Relaxed structures from a DFT study of Mg at the Σ9 (221)[1-10] symmetric tilt grain boundary in bcc Mo

They can include metastable forms and reference structures, such as a clean host or a free molecule. Learned potentials proposed many of the starting structures, and made any amorphous part.

A periodic cell (MgMo143), relaxed in r2SCAN with the first 21 atoms held:
144
Lattice="6.6838 6.6838 0 -6.6838 6.6838 0 0 0 25.7116" pbc="T T T"
Mo -2.228 5.874 0.525
Mo 2.228 5.874 0.525
Mo 0 12.558 0.525
Mo 0 4.36 0.55
Mo -2.228 11.044 0.55
Mo 2.228 11.044 0.55
Mo -2.228 2.847 0.97
Mo 2.228 2.847 0.97
Mo 0 9.531 0.97
Mo 0 1.44 1.784
Mo -2.228 8.124 1.784
Mo 2.228 8.124 1.784
Mo -2.228 5.255 23.908
Mo 2.228 5.255 23.908
Mo 0 11.939 23.908
Mo -4.456 6.87 24.622
Mo 0 6.87 24.622
Mo 4.456 6.87 24.622
Mo 0 1.664 24.924
Mo -2.228 8.348 24.924
Mo 2.228 8.348 24.924
Mo -4.455 6.616 2.277
Mo 0 6.616 2.276
Mo 4.455 6.616 2.276
Mo -2.228 5.053 2.837
Mo 2.228 5.053 2.837
Mo -0.001 11.737 2.837
Mo 0 3.606 3.247
Mo -2.228 10.289 3.247
Mo 2.228 10.289 3.248
Mo -4.456 8.81 3.802
Mo -0.001 8.81 3.803
Mo 4.457 8.81 3.803
Mo -0.001 0.658 4.363
Mo -2.228 7.342 4.364
Mo 2.227 7.342 4.363
Mo -4.456 5.84 4.87
Mo -0.001 5.84 4.872
Mo 4.456 5.841 4.872
Mo -2.229 4.35 5.389
Mo 2.227 4.351 5.386
Mo 0 11.034 5.389
Mo 0 2.867 5.915
Mo -2.228 9.551 5.915
Mo 2.228 9.552 5.914
Mo -4.457 8.069 6.436
Mo 0 8.07 6.436
Mo 4.454 8.07 6.436
Mo -2.228 6.578 6.969
Mo 2.228 6.581 6.969
Mo 0 13.263 6.969
Mo -4.455 5.096 7.501
Mo 0.003 5.096 7.492
Mo 4.454 5.097 7.492
Mo -2.227 3.605 8.01
Mo 2.228 3.608 8.005
Mo -0.002 10.289 8.009
Mo -0.001 2.129 8.531
Mo -2.228 8.814 8.531
Mo 2.228 8.817 8.532
Mo -4.456 7.324 9.06
Mo 0 7.322 9.066
Mo 4.456 7.322 9.067
Mo -2.221 5.837 9.581
Mo 2.228 5.84 9.586
Mo -0.007 12.521 9.581
Mo 0.008 4.365 10.138
Mo -2.236 11.048 10.138
Mo 2.228 11.057 10.127
Mo 2.227 2.882 10.64
Mo 0 9.566 10.649
Mo -2.23 2.882 10.65
Mo 0.001 1.456 11.051
Mo -2.227 8.139 11.051
Mo 2.228 8.129 11.059
Mo -4.455 6.537 11.692
Mo 0 6.526 11.718
Mo 4.455 6.527 11.719
Mo 2.228 5.045 12.072
Mo -2.188 5.063 12.067
Mo -0.04 11.747 12.066
Mo 0.025 0.776 13.38
Mo -2.145 2.236 13.396
Mo 2.228 2.306 13.407
Mo -2.253 7.459 13.38
Mo 2.228 7.471 13.395
Mo -0.084 8.919 13.395
Mg 2.227 10.524 13.465
Mo 0.017 3.803 13.857
Mo -2.247 10.487 13.86
Mo -2.186 5.215 14.68
Mo 2.227 5.207 14.653
Mo -0.043 11.899 14.678
Mo -4.457 6.703 15.143
Mo -0.007 6.73 15.138
Mo 4.462 6.73 15.138
Mo 0.016 1.61 15.702
Mo -2.245 8.294 15.702
Mo 2.227 8.301 15.705
Mo -2.234 3.054 16.117
Mo 2.227 3.053 16.128
Mo 0.005 9.738 16.116
Mo -4.457 4.546 16.669
Mo 0.011 4.54 16.674
Mo 4.444 4.54 16.674
Mo -2.221 6.008 17.234
Mo 2.226 6.022 17.215
Mo -0.009 12.692 17.233
Mo -4.457 7.517 17.741
Mo -0.008 7.515 17.739
Mo 4.462 7.515 17.738
Mo -0.003 2.322 18.253
Mo -2.228 9.007 18.253
Mo 2.227 9.005 18.258
Mo -2.223 3.808 18.781
Mo 2.227 3.807 18.791
Mo -0.005 10.491 18.782
Mo -4.457 5.291 19.293
Mo 0.006 5.294 19.303
Mo 4.448 5.294 19.303
Mo 0 0.101 19.839
Mo -2.229 6.785 19.839
Mo 2.227 6.79 19.837
Mo -4.456 8.269 20.358
Mo -0.001 8.271 20.361
Mo 4.457 8.271 20.36
Mo -0.003 3.082 20.877
Mo -2.227 9.766 20.878
Mo 2.227 9.768 20.873
Mo -2.231 4.561 21.389
Mo 2.227 4.558 21.394
Mo 0.001 11.245 21.389
Mo -4.457 6.061 21.942
Mo -0.001 6.062 21.94
Mo 4.455 6.061 21.94
Mo -0.001 0.855 22.449
Mo -2.229 7.54 22.448
Mo 2.228 7.539 22.447
Mo -2.23 2.338 23.015
Mo 2.227 2.338 23.016
Mo 0.001 9.021 23.016
Mo -0.003 3.824 23.497
Mo -2.228 10.508 23.497
Mo 2.227 10.508 23.495

A periodic cell (MgMo143), relaxed in r2SCAN with the first 21 atoms held:
144
Lattice="6.6838 6.6838 0 -6.6838 6.6838 0 0 0 25.7116" pbc="T T T"
Mo -2.228 5.874 0.525
Mo 2.228 5.874 0.525
Mo 0 12.558 0.525
Mo 0 4.36 0.55
Mo -2.228 11.044 0.55
Mo 2.228 11.044 0.55
Mo -2.228 2.847 0.97
Mo 2.228 2.847 0.97
Mo 0 9.531 0.97
Mo 0 1.44 1.784
Mo -2.228 8.124 1.784
Mo 2.228 8.124 1.784
Mo -2.228 5.255 23.908
Mo 2.228 5.255 23.908
Mo 0 11.939 23.908
Mo -4.456 6.87 24.622
Mo 0 6.87 24.622
Mo 4.456 6.87 24.622
Mo 0 1.664 24.924
Mo -2.228 8.348 24.924
Mo 2.228 8.348 24.924
Mo -4.455 6.604 2.265
Mo 0 6.602 2.276
Mo 4.456 6.603 2.277
Mo -2.23 5.038 2.843
Mo 2.228 5.034 2.837
Mo 0.002 11.722 2.842
Mo -0.002 3.586 3.249
Mo -2.226 10.271 3.249
Mo 2.228 10.272 3.254
Mo -4.455 8.783 3.807
Mo -0.001 8.786 3.805
Mo 4.458 8.786 3.805
Mo 0.002 0.628 4.368
Mo -2.23 7.312 4.368
Mo 2.228 7.313 4.369
Mo -4.456 5.809 4.885
Mo 0.004 5.81 4.88
Mo 4.452 5.81 4.88
Mo -2.224 4.312 5.386
Mo 2.227 4.31 5.383
Mo -0.004 10.995 5.386
Mo -0.004 2.829 5.925
Mo -2.223 9.513 5.925
Mo 2.229 9.513 5.914
Mo -4.456 8.029 6.436
Mo -0.005 8.025 6.44
Mo 4.462 8.026 6.44
Mo -2.224 6.531 6.976
Mo 2.229 6.535 6.986
Mo -0.003 13.214 6.976
Mo 0.007 5.049 7.496
Mo 4.452 5.049 7.495
Mo -4.455 5.051 7.486
Mo 2.229 3.548 8.017
Mo -2.25 3.554 8.038
Mo 0.022 10.237 8.036
Mo 0.02 2.077 8.513
Mo 2.228 8.743 8.523
Mo -2.245 8.761 8.514
Mo -4.455 7.231 9.089
Mo -0.01 7.247 9.081
Mo 4.467 7.247 9.082
Mo -2.21 5.797 9.589
Mo 2.229 5.782 9.602
Mo -0.016 12.481 9.59
Mo 0.023 4.295 10.151
Mo -2.249 10.977 10.152
Mg 2.229 10.967 10.281
Mo -2.157 2.765 10.614
Mo 2.228 2.806 10.639
Mo -0.068 9.45 10.616
Mo 0.007 1.389 11.015
Mo -2.232 8.072 11.015
Mo 2.229 8.075 11.029
Mo -0.008 6.441 11.836
Mo 4.466 6.441 11.835
Mo -2.197 4.961 12.043
Mo -0.028 11.643 12.041
Mo 2.23 5.003 12.081
Mo -4.455 6.367 12.21
Mo 0.006 0.864 13.355
Mo -2.236 2.355 13.416
Mo 2.228 2.411 13.445
Mo -2.232 7.549 13.356
Mo 2.23 7.529 13.38
Mo 0.008 9.038 13.415
Mo 0.004 3.879 13.825
Mo -2.235 10.564 13.826
Mo 2.227 10.57 13.854
Mo -2.236 5.302 14.616
Mo 2.227 5.298 14.645
Mo 0.005 11.985 14.615
Mo -4.456 6.806 15.149
Mo -0.005 6.784 15.133
Mo 4.461 6.784 15.133
Mo -0.003 1.669 15.69
Mo 2.226 8.346 15.696
Mo -2.227 8.351 15.691
Mo -2.229 3.119 16.096
Mo 2.228 3.12 16.11
Mo -0.001 9.804 16.096
Mo -4.457 4.594 16.657
Mo -0.004 4.598 16.663
Mo 4.458 4.598 16.663
Mo -2.231 6.065 17.221
Mo 2.226 6.067 17.226
Mo -0.001 12.749 17.221
Mo -4.457 7.567 17.735
Mo -0.003 7.566 17.733
Mo 4.457 7.566 17.733
Mo -0.004 2.372 18.248
Mo -2.228 9.056 18.248
Mo 2.227 9.055 18.248
Mo -2.231 3.853 18.776
Mo 2.227 3.855 18.779
Mo 0.001 10.537 18.776
Mo -4.458 5.334 19.297
Mo -0.003 5.334 19.297
Mo 4.455 5.334 19.297
Mo -0.001 0.139 19.833
Mo -2.229 6.823 19.833
Mo 2.227 6.825 19.834
Mo -4.456 8.304 20.357
Mo 0 8.303 20.357
Mo 4.456 8.303 20.357
Mo -0.002 3.111 20.873
Mo -2.228 9.796 20.872
Mo 2.227 9.795 20.872
Mo -2.229 4.584 21.388
Mo 2.227 4.585 21.388
Mo -0.001 11.268 21.388
Mo -4.457 6.081 21.937
Mo -0.001 6.081 21.936
Mo 4.455 6.08 21.937
Mo -0.001 0.872 22.448
Mo -2.229 7.556 22.449
Mo 2.227 7.556 22.449
Mo -2.229 2.35 23.011
Mo 2.227 2.352 23.011
Mo -0.001 9.034 23.011
Mo -0.002 3.833 23.494
Mo -2.229 10.516 23.494
Mo 2.226 10.516 23.494

A periodic cell (MgMo143), relaxed in r2SCAN with the first 21 atoms held:
144
Lattice="6.6838 6.6838 0 -6.6838 6.6838 0 0 0 25.7116" pbc="T T T"
Mo -2.228 5.874 0.525
Mo 2.228 5.874 0.525
Mo 0 12.558 0.525
Mo 0 4.36 0.55
Mo -2.228 11.044 0.55
Mo 2.228 11.044 0.55
Mo -2.228 2.847 0.97
Mo 2.228 2.847 0.97
Mo 0 9.531 0.97
Mo 0 1.44 1.784
Mo -2.228 8.124 1.784
Mo 2.228 8.124 1.784
Mo -2.228 5.255 23.908
Mo 2.228 5.255 23.908
Mo 0 11.939 23.908
Mo -4.456 6.87 24.622
Mo 0 6.87 24.622
Mo 4.456 6.87 24.622
Mo 0 1.664 24.924
Mo -2.228 8.348 24.924
Mo 2.228 8.348 24.924
Mo -4.456 6.612 2.277
Mo 0.001 6.611 2.28
Mo 4.456 6.612 2.277
Mo -2.229 5.047 2.838
Mo 2.228 5.047 2.838
Mo 0 11.731 2.838
Mo 0.001 3.599 3.249
Mo -2.228 10.283 3.25
Mo 2.228 10.283 3.251
Mo -4.456 8.801 3.805
Mo 0 8.802 3.805
Mo 4.456 8.802 3.805
Mo -0.001 0.648 4.367
Mo -2.229 7.331 4.368
Mo 2.227 7.332 4.368
Mo -4.456 5.83 4.876
Mo 0 5.83 4.875
Mo 4.456 5.83 4.876
Mo -2.229 4.337 5.39
Mo 2.228 4.338 5.39
Mo -0.001 11.023 5.391
Mo 0 2.854 5.918
Mo -2.228 9.539 5.917
Mo 2.228 9.539 5.917
Mo -4.456 8.055 6.441
Mo -0.001 8.056 6.44
Mo 4.455 8.055 6.441
Mo -2.227 6.564 6.976
Mo 2.227 6.564 6.976
Mo 0 13.247 6.975
Mo -4.455 5.081 7.498
Mo 0.001 5.081 7.498
Mo 4.457 5.081 7.498
Mo -2.229 3.587 8.012
Mo 2.229 3.587 8.013
Mo 0 10.274 8.013
Mo 0.001 2.111 8.53
Mo -2.227 8.797 8.534
Mo 2.227 8.797 8.534
Mo -4.454 7.297 9.077
Mo 0 7.303 9.08
Mo 4.454 7.296 9.077
Mo -2.227 5.82 9.591
Mo 2.227 5.82 9.592
Mo 0 12.505 9.59
Mo 0 4.337 10.138
Mo -2.229 11.029 10.157
Mo 2.229 11.028 10.158
Mo -2.222 2.858 10.636
Mo 2.222 2.859 10.637
Mo -0.001 9.545 10.642
Mo 0 1.423 11.042
Mo -2.235 8.118 11.051
Mo 2.237 8.118 11.052
Mo -4.446 6.487 11.763
Mo 0 6.517 11.757
Mo 4.447 6.489 11.762
Mo -2.2 5.033 12.067
Mo 2.201 5.034 12.067
Mo 0 11.709 12.073
Mo 0 0.804 13.375
Mo -2.223 2.313 13.4
Mo 2.22 2.312 13.399
Mo -2.233 7.516 13.385
Mo 2.232 7.514 13.385
Mo 0 9.039 13.365
Mo -2.236 10.54 13.811
Mo 2.23 10.539 13.813
Mo -0.002 3.836 13.879
Mo -2.299 5.212 14.634
Mo 2.297 5.21 14.635
Mo -0.003 11.929 14.653
Mg -0.001 6.738 14.998
Mo -4.462 6.746 15.156
Mo 4.461 6.746 15.157
Mo -0.001 1.62 15.69
Mo -2.255 8.317 15.707
Mo 2.254 8.317 15.706
Mo -2.243 3.068 16.119
Mo 2.241 3.068 16.119
Mo -0.001 9.737 16.091
Mo -0.002 4.524 16.663
Mo -4.472 4.553 16.675
Mo 4.469 4.553 16.677
Mo -2.198 6.031 17.209
Mo 2.194 6.031 17.21
Mo -0.002 12.708 17.232
Mo -4.464 7.528 17.74
Mo 4.462 7.528 17.741
Mo -0.001 7.541 17.751
Mo -0.001 2.343 18.241
Mo -2.228 9.023 18.254
Mo 2.225 9.022 18.254
Mo -2.235 3.821 18.777
Mo 2.232 3.82 18.778
Mo -0.001 10.507 18.783
Mo -4.452 5.307 19.295
Mo -0.002 5.302 19.302
Mo 4.448 5.307 19.296
Mo -0.001 0.108 19.844
Mo -2.232 6.794 19.834
Mo 2.231 6.794 19.835
Mo -4.461 8.281 20.354
Mo 0 8.277 20.35
Mo 4.461 8.282 20.354
Mo -0.002 3.092 20.871
Mo -2.227 9.772 20.873
Mo 2.225 9.772 20.874
Mo -2.23 4.566 21.389
Mo 2.227 4.566 21.389
Mo -0.002 11.246 21.387
Mo -4.455 6.064 21.942
Mo -0.001 6.067 21.933
Mo 4.454 6.063 21.942
Mo -0.001 0.86 22.449
Mo -2.228 7.545 22.443
Mo 2.226 7.545 22.443
Mo -2.229 2.34 23.014
Mo 2.228 2.34 23.014
Mo -0.001 9.025 23.025
Mo -0.001 3.827 23.495
Mo -2.229 10.51 23.495
Mo 2.226 10.511 23.494

A periodic cell (MgMo143), relaxed in r2SCAN with the first 21 atoms held:
144
Lattice="6.6838 6.6838 0 -6.6838 6.6838 0 0 0 25.7116" pbc="T T T"
Mo -2.228 5.874 0.525
Mo 2.228 5.874 0.525
Mo 0 12.558 0.525
Mo 0 4.36 0.55
Mo -2.228 11.044 0.55
Mo 2.228 11.044 0.55
Mo -2.228 2.847 0.97
Mo 2.228 2.847 0.97
Mo 0 9.531 0.97
Mo 0 1.44 1.784
Mo -2.228 8.124 1.784
Mo 2.228 8.124 1.784
Mo -2.228 5.255 23.908
Mo 2.228 5.255 23.908
Mo 0 11.939 23.908
Mo -4.456 6.87 24.622
Mo 0 6.87 24.622
Mo 4.456 6.87 24.622
Mo 0 1.664 24.924
Mo -2.228 8.348 24.924
Mo 2.228 8.348 24.924
Mo -4.456 6.61 2.278
Mo 0 6.613 2.279
Mo 4.457 6.611 2.28
Mo -2.23 5.045 2.837
Mo 2.228 5.048 2.836
Mo 0.002 11.729 2.837
Mo 0 3.599 3.252
Mo -2.226 10.283 3.251
Mo 2.228 10.281 3.251
Mo -4.455 8.802 3.8
Mo 0 8.801 3.807
Mo 4.457 8.801 3.807
Mo 0.001 0.648 4.369
Mo -2.229 7.332 4.369
Mo 2.227 7.331 4.367
Mo -4.455 5.829 4.882
Mo -0.002 5.826 4.872
Mo 4.457 5.826 4.872
Mo -2.229 4.336 5.39
Mo 2.228 4.336 5.389
Mo 0.001 11.02 5.391
Mo 0.003 2.85 5.92
Mo -2.231 9.534 5.92
Mo 2.228 9.538 5.925
Mo -4.456 8.051 6.445
Mo 0.004 8.056 6.441
Mo 4.451 8.056 6.442
Mo -2.223 6.558 6.976
Mo 2.228 6.557 6.97
Mo -0.004 13.241 6.976
Mo -4.455 5.073 7.499
Mo -0.003 5.081 7.497
Mo 4.461 5.081 7.497
Mo -2.22 3.584 8.019
Mo 2.228 3.591 8.017
Mo -0.007 10.267 8.019
Mo -0.005 2.112 8.528
Mo -2.223 8.796 8.529
Mo 2.229 8.797 8.543
Mo -4.456 7.319 9.043
Mo 0.006 7.295 9.077
Mo 4.45 7.294 9.077
Mo -2.255 5.821 9.602
Mo 2.229 5.814 9.585
Mo 0.027 12.505 9.601
Mo 0.013 4.335 10.146
Mo -2.24 11.019 10.145
Mo 2.228 10.99 10.141
Mo 2.228 2.839 10.646
Mo -2.227 2.852 10.647
Mo 0 9.537 10.645
Mo -0.02 1.441 11.034
Mo -2.206 8.125 11.035
Mo 2.23 8.118 11.061
Mo 0.011 6.481 11.749
Mo 4.449 6.478 11.75
Mg -4.455 6.538 11.898
Mo -2.136 5.01 12.082
Mo 2.228 5.028 12.064
Mo -0.089 11.694 12.083
Mo -0.014 0.8 13.374
Mo -2.226 2.306 13.409
Mo 2.227 2.355 13.433
Mo -2.213 7.482 13.375
Mo 2.229 7.466 13.385
Mo -0.003 8.988 13.409
Mo 0 3.845 13.813
Mo -2.232 10.528 13.81
Mo 2.226 10.487 13.815
Mo -2.259 5.23 14.654
Mo 2.227 5.237 14.65
Mo 0.028 11.914 14.653
Mo -0.002 6.739 15.13
Mo 4.458 6.74 15.132
Mo -4.457 6.774 15.134
Mo -0.007 1.631 15.694
Mo -2.224 8.315 15.694
Mo 2.227 8.321 15.688
Mo -2.227 3.075 16.108
Mo 2.228 3.083 16.102
Mo -0.003 9.759 16.108
Mo -4.457 4.561 16.673
Mo -0.005 4.562 16.662
Mo 4.459 4.562 16.662
Mo -2.228 6.032 17.224
Mo 2.226 6.033 17.226
Mo -0.003 12.716 17.224
Mo -4.457 7.533 17.731
Mo 0.001 7.533 17.733
Mo 4.452 7.533 17.733
Mo 0 2.342 18.245
Mo -2.231 9.026 18.245
Mo 2.226 9.026 18.245
Mo -2.229 3.826 18.779
Mo 2.227 3.826 18.775
Mo -0.001 10.51 18.779
Mo -4.457 5.31 19.3
Mo -0.002 5.309 19.299
Mo 4.455 5.309 19.299
Mo -0.002 0.119 19.834
Mo -2.229 6.803 19.834
Mo 2.227 6.802 19.835
Mo -4.456 8.285 20.357
Mo 0 8.285 20.355
Mo 4.456 8.285 20.355
Mo -0.001 3.094 20.874
Mo -2.23 9.778 20.874
Mo 2.228 9.778 20.874
Mo -2.23 4.57 21.391
Mo 2.227 4.571 21.389
Mo -0.001 11.254 21.39
Mo -4.457 6.07 21.937
Mo -0.001 6.07 21.937
Mo 4.455 6.069 21.938
Mo -0.002 0.863 22.449
Mo -2.228 7.547 22.448
Mo 2.227 7.547 22.448
Mo -2.229 2.343 23.015
Mo 2.227 2.344 23.015
Mo -0.001 9.026 23.014
Mo -0.001 3.829 23.495
Mo -2.229 10.512 23.495
Mo 2.226 10.512 23.497

A periodic cell (MgMo143), relaxed in r2SCAN with the first 21 atoms held:
144
Lattice="6.6838 6.6838 0 -6.6838 6.6838 0 0 0 25.7116" pbc="T T T"
Mo -2.228 5.874 0.525
Mo 2.228 5.874 0.525
Mo 0 12.558 0.525
Mo 0 4.36 0.55
Mo -2.228 11.044 0.55
Mo 2.228 11.044 0.55
Mo -2.228 2.847 0.97
Mo 2.228 2.847 0.97
Mo 0 9.531 0.97
Mo 0 1.44 1.784
Mo -2.228 8.124 1.784
Mo 2.228 8.124 1.784
Mo -2.228 5.255 23.908
Mo 2.228 5.255 23.908
Mo 0 11.939 23.908
Mo -4.456 6.87 24.622
Mo 0 6.87 24.622
Mo 4.456 6.87 24.622
Mo 0 1.664 24.924
Mo -2.228 8.348 24.924
Mo 2.228 8.348 24.924
Mo -4.454 6.613 2.27
Mo 0 6.615 2.274
Mo 4.454 6.613 2.271
Mo -2.228 5.05 2.839
Mo 2.228 5.051 2.839
Mo 0 11.735 2.84
Mo 0 3.604 3.247
Mo -2.225 10.287 3.245
Mo 2.227 10.286 3.245
Mo -4.457 8.808 3.804
Mo 0 8.806 3.804
Mo 4.457 8.806 3.804
Mo -0.001 0.653 4.354
Mo -2.23 7.338 4.363
Mo 2.228 7.337 4.363
Mo -4.456 5.836 4.879
Mo 0 5.835 4.873
Mo 4.457 5.836 4.878
Mo -2.231 4.343 5.384
Mo 2.229 4.343 5.384
Mo -0.001 11.025 5.389
Mo 0 2.861 5.921
Mo -2.231 9.543 5.916
Mo 2.231 9.543 5.916
Mo -4.463 8.062 6.435
Mo -0.001 8.06 6.44
Mo 4.461 8.062 6.436
Mo -2.226 6.571 6.978
Mo 2.227 6.57 6.978
Mo 0 13.252 6.977
Mo -4.454 5.085 7.497
Mo 0 5.082 7.488
Mo 4.455 5.086 7.497
Mo -2.234 3.599 8.019
Mo 2.233 3.598 8.019
Mo 0 10.274 8.002
Mo 0 2.129 8.539
Mo -2.245 8.801 8.521
Mo 2.245 8.801 8.52
Mo -4.459 7.313 9.072
Mo 0 7.297 9.074
Mo 4.458 7.314 9.072
Mo -2.228 5.83 9.586
Mo 2.226 5.83 9.585
Mo 0 12.527 9.554
Mo 0 4.355 10.165
Mo -2.199 11.041 10.15
Mo 2.196 11.04 10.151
Mo -2.233 2.886 10.637
Mo 2.231 2.885 10.637
Mo -0.001 9.468 10.566
Mo 0.001 1.453 11.06
Mo -2.237 8.124 11.055
Mo 2.24 8.125 11.056
Mo -4.412 6.589 11.726
Mo 4.411 6.593 11.724
Mo 0 6.474 11.774
Mo -2.262 5.03 12.089
Mo 2.261 5.029 12.089
Mg -0.002 11.609 12.096
Mo -0.001 0.786 13.367
Mo -2.222 2.317 13.419
Mo 2.22 2.316 13.419
Mo -2.205 7.468 13.387
Mo 2.203 7.466 13.387
Mo -0.001 8.981 13.395
Mo -0.001 3.825 13.822
Mo -2.249 10.48 13.842
Mo 2.247 10.479 13.844
Mo -2.22 5.221 14.659
Mo 2.218 5.222 14.66
Mo 0 11.914 14.682
Mo -4.441 6.735 15.114
Mo 4.441 6.737 15.114
Mo -0.002 6.755 15.145
Mo -0.001 1.621 15.678
Mo -2.232 8.311 15.7
Mo 2.231 8.312 15.7
Mo -2.224 3.064 16.112
Mo 2.223 3.064 16.112
Mo -0.001 9.76 16.12
Mo 0 4.547 16.67
Mo -4.451 4.554 16.667
Mo 4.45 4.555 16.668
Mo -2.229 6.025 17.229
Mo 2.225 6.025 17.229
Mo -0.002 12.719 17.222
Mo -4.458 7.525 17.732
Mo 0 7.529 17.739
Mo 4.456 7.525 17.733
Mo -0.002 2.332 18.25
Mo -2.23 9.021 18.254
Mo 2.228 9.021 18.254
Mo -2.229 3.819 18.781
Mo 2.227 3.819 18.781
Mo 0 10.506 18.78
Mo -4.46 5.308 19.299
Mo -0.001 5.303 19.301
Mo 4.457 5.307 19.299
Mo -0.001 0.112 19.84
Mo -2.229 6.797 19.838
Mo 2.228 6.797 19.838
Mo -4.455 8.281 20.36
Mo 0 8.28 20.359
Mo 4.455 8.281 20.359
Mo 0 3.09 20.873
Mo -2.228 9.775 20.873
Mo 2.226 9.775 20.874
Mo -2.229 4.566 21.391
Mo 2.228 4.567 21.391
Mo -0.001 11.251 21.393
Mo -4.456 6.066 21.939
Mo -0.001 6.066 21.938
Mo 4.454 6.066 21.939
Mo -0.001 0.862 22.449
Mo -2.229 7.544 22.449
Mo 2.227 7.545 22.449
Mo -2.228 2.342 23.012
Mo 2.227 2.342 23.013
Mo -0.001 9.024 23.013
Mo -0.001 3.826 23.496
Mo -2.229 10.51 23.495
Mo 2.227 10.511 23.496

A periodic cell (MgMo143), relaxed in r2SCAN with the first 21 atoms held:
144
Lattice="6.6838 6.6838 0 -6.6838 6.6838 0 0 0 25.7116" pbc="T T T"
Mo -2.228 5.874 0.525
Mo 2.228 5.874 0.525
Mo 0 12.558 0.525
Mo 0 4.36 0.55
Mo -2.228 11.044 0.55
Mo 2.228 11.044 0.55
Mo -2.228 2.847 0.97
Mo 2.228 2.847 0.97
Mo 0 9.531 0.97
Mo 0 1.44 1.784
Mo -2.228 8.124 1.784
Mo 2.228 8.124 1.784
Mo -2.228 5.255 23.908
Mo 2.228 5.255 23.908
Mo 0 11.939 23.908
Mo -4.456 6.87 24.622
Mo 0 6.87 24.622
Mo 4.456 6.87 24.622
Mo 0 1.664 24.924
Mo -2.228 8.348 24.924
Mo 2.228 8.348 24.924
Mo -4.455 6.609 2.281
Mo 0.001 6.609 2.279
Mo 4.456 6.608 2.28
Mo -2.228 5.044 2.837
Mo 2.228 5.044 2.837
Mo 0.002 11.728 2.837
Mo 0 3.597 3.251
Mo -2.226 10.281 3.25
Mo 2.228 10.28 3.253
Mo -4.455 8.799 3.807
Mo -0.001 8.798 3.803
Mo 4.458 8.798 3.803
Mo 0 0.645 4.369
Mo -2.227 7.329 4.369
Mo 2.228 7.328 4.367
Mo -4.455 5.827 4.875
Mo 0.001 5.824 4.875
Mo 4.457 5.824 4.876
Mo -2.228 4.334 5.39
Mo 2.229 4.332 5.39
Mo 0 11.018 5.39
Mo -0.001 2.849 5.92
Mo -2.225 9.532 5.92
Mo 2.229 9.535 5.912
Mo 0 8.049 6.444
Mo 4.456 8.049 6.444
Mo -4.455 8.052 6.443
Mo -2.228 6.554 6.972
Mo 2.229 6.553 6.975
Mo 0.003 13.238 6.972
Mo -4.454 5.073 7.503
Mo 0.001 5.073 7.496
Mo 4.459 5.072 7.496
Mo -2.232 3.578 8.022
Mo 2.229 3.582 8.019
Mo 0.007 10.261 8.022
Mo -0.001 2.105 8.539
Mo -2.225 8.789 8.54
Mo 2.229 8.79 8.53
Mo -4.454 7.283 9.076
Mo -0.011 7.281 9.07
Mo 4.471 7.281 9.07
Mo -2.224 5.81 9.596
Mo 2.229 5.812 9.584
Mo -0.002 12.494 9.596
Mo -0.01 4.33 10.149
Mo -2.216 11.014 10.148
Mo 2.229 11.023 10.177
Mo 2.23 2.849 10.637
Mo -2.237 2.841 10.66
Mo 0.01 9.525 10.661
Mo 2.231 8.083 10.941
Mo 0.007 1.424 11.049
Mo -2.23 8.106 11.051
Mo -4.455 6.499 11.763
Mo 0.022 6.48 11.781
Mo 4.438 6.481 11.78
Mo -2.208 5.038 12.078
Mo 2.229 5.006 12.075
Mo -0.016 11.723 12.077
Mg 2.229 7.487 13.345
Mo -0.007 0.811 13.385
Mo 2.229 2.314 13.405
Mo -2.178 2.36 13.427
Mo -2.219 7.494 13.385
Mo -0.048 9.043 13.427
Mo -0.029 3.843 13.814
Mo -2.199 10.526 13.813
Mo 2.228 10.499 13.823
Mo 2.228 5.223 14.649
Mo -2.246 5.256 14.657
Mo 0.016 11.941 14.657
Mo -4.456 6.764 15.146
Mo 0.032 6.76 15.117
Mo 4.424 6.76 15.118
Mo 0.007 1.637 15.703
Mo -2.237 8.321 15.703
Mo 2.227 8.323 15.72
Mo -2.231 3.082 16.104
Mo 2.227 3.091 16.107
Mo 0.003 9.766 16.104
Mo -4.456 4.569 16.668
Mo -0.014 4.568 16.666
Mo 4.468 4.568 16.666
Mo -2.22 6.04 17.225
Mo 2.226 6.04 17.229
Mo -0.01 12.723 17.225
Mo -4.456 7.529 17.741
Mo -0.003 7.535 17.734
Mo 4.458 7.535 17.734
Mo 0.003 2.35 18.245
Mo -2.232 9.034 18.245
Mo 2.227 9.027 18.244
Mo -2.231 3.828 18.779
Mo 2.228 3.831 18.771
Mo 0.002 10.512 18.779
Mo -4.457 5.311 19.295
Mo -0.002 5.313 19.301
Mo 4.455 5.313 19.3
Mo -0.004 0.121 19.838
Mo -2.226 6.805 19.838
Mo 2.227 6.801 19.832
Mo -4.455 8.286 20.359
Mo 0.001 8.287 20.352
Mo 4.456 8.288 20.352
Mo 0 3.097 20.874
Mo -2.229 9.781 20.874
Mo 2.227 9.78 20.881
Mo -2.229 4.573 21.389
Mo 2.227 4.572 21.389
Mo 0.001 11.256 21.389
Mo -4.457 6.073 21.937
Mo 0.001 6.071 21.94
Mo 4.454 6.071 21.94
Mo -0.002 0.865 22.449
Mo -2.228 7.548 22.449
Mo 2.228 7.549 22.447
Mo -2.227 2.343 23.019
Mo 2.227 2.345 23.015
Mo -0.002 9.027 23.02
Mo -0.001 3.83 23.496
Mo -2.229 10.513 23.495
Mo 2.227 10.513 23.494
